Relaxed structures: R-3c TeO3(01-12) on P43212 ZnP2(001)

1 cell of TeO3(01-12) on 1 of ZnP2(001), with [01-1-1] along [100]; the film is strained by +3.1% and −2.8% in the plane and +0.0% along its normal. The learned potential PET-MAD placed the film on the substrate, for up to three pairs of terminations. DFT then relaxed up to 6 Å on each side of the interface, with the rest of the substrate held and the rest of the film rigid, and the same atoms of each slab alone.

The interface (36 O, 16 P, 12 Te and 8 Zn atoms), relaxed in r2SCAN+rVV10:
72
Lattice="5.0366 0 0 0 5.0366 0 0 0 53.76" pbc="T T F"
P 3.63 1.012 7.46
Zn 2.032 4.403 7.867
P 2.632 2.392 8.809
P 0.034 0.035 8.855
P 0.971 1.59 10.053
Zn 4.339 3.268 10.199
Zn 1.743 0.681 12.052
P 3.431 4.037 12.206
P 2.56 2.422 13.435
P 4.995 4.94 13.4
P 4.124 1.519 14.629
Zn 0.775 3.2 14.783
Zn 3.2 0.775 16.643
P 1.519 4.124 16.797
P 2.422 2.56 17.991
P 4.94 4.995 18.026
P 4.044 3.432 19.23
Zn 0.68 1.736 19.37
Zn 3.301 4.325 21.265
P 1.547 0.927 21.38
P 2.457 2.533 22.53
P 0.005 0.086 22.698
P 0.874 3.394 23.749
Zn 4.119 1.893 24.088
O 1.739 3.905 24.969
O 1.149 1.378 26.037
O 3.632 2.123 25.962
Te 4.613 0.121 26.671
Te 2.053 2.842 26.763
O 2.876 4.45 27.311
O 0.431 3.572 27.387
O 4.819 0.916 28.401
O 2.358 2.03 28.457
O 1.53 4.364 29.736
O 4.043 3.656 29.752
Te 4.963 0.234 30.215
Te 2.445 2.748 30.235
O 3.356 1.123 30.735
O 0.823 1.863 30.698
O 2.535 3.456 32.005
O 0.133 4.573 32.004
O 1.842 1.132 33.31
O 4.348 1.872 33.271
Te 0.214 0.238 33.778
Te 2.734 2.756 33.779
O 3.623 4.382 34.247
O 1.119 3.642 34.284
O 0.298 0.938 35.553
O 2.933 2.054 35.553
O 2.111 4.39 36.819
O 4.642 3.65 36.859
Te 0.497 0.238 37.328
Te 3.014 2.757 37.327
O 3.919 1.123 37.832
O 1.386 1.863 37.795
O 3.098 3.456 39.101
O 0.696 4.573 39.101
O 2.405 1.132 40.407
O 4.91 1.872 40.368
Te 0.786 0.248 40.928
Te 3.294 2.769 40.851
O 1.699 3.653 41.443
O 4.2 4.376 41.409
O 3.447 1.994 42.607
O 0.929 0.926 42.767
O 0.161 3.704 43.933
O 2.763 4.46 44.016
Te 3.598 2.769 44.293
Te 1.092 0.272 44.644
O 2.03 2.002 45.028
O 4.524 1.322 45.118
O 1.169 4.684 46.325

The strained slab of R-3c TeO3(01-12) alone (36 O and 12 Te atoms), relaxed in r2SCAN+rVV10:
48
Lattice="5.0366 0 0 0 5.0366 0 0 0 34.56" pbc="T T F"
O 2.05 3.321 6.535
O 3.746 1.643 7.767
O 1.204 0.973 7.862
Te 2.139 2.706 8.196
Te 4.675 0.199 8.553
O 0.483 3.566 8.844
O 3.091 4.297 8.904
O 2.297 2.073 10.09
O 4.813 0.957 10.24
O 1.512 4.358 11.425
O 4.046 3.657 11.463
Te 2.437 2.733 11.904
Te 4.967 0.218 11.99
O 0.823 1.852 12.425
O 3.356 1.112 12.462
O 2.535 3.445 13.732
O 0.133 4.562 13.731
O 1.841 1.121 15.037
O 4.347 1.861 14.998
Te 0.214 0.227 15.505
Te 2.734 2.745 15.506
O 1.119 3.631 16.011
O 3.623 4.371 15.974
O 0.298 0.927 17.28
O 2.933 2.043 17.28
O 2.11 4.379 18.547
O 4.641 3.639 18.586
Te 0.497 0.227 19.055
Te 3.014 2.745 19.054
O 1.386 1.852 19.522
O 3.919 1.112 19.559
O 3.098 3.445 20.829
O 0.696 4.562 20.828
O 2.404 1.121 22.134
O 4.91 1.861 22.095
Te 3.293 2.758 22.578
Te 0.786 0.237 22.655
O 4.2 4.365 23.137
O 1.699 3.642 23.17
O 3.446 1.983 24.334
O 0.929 0.915 24.494
O 0.161 3.693 25.66
O 2.762 4.449 25.743
Te 3.598 2.758 26.02
Te 1.092 0.261 26.371
O 4.523 1.311 26.846
O 2.029 1.991 26.755
O 1.168 4.672 28.052
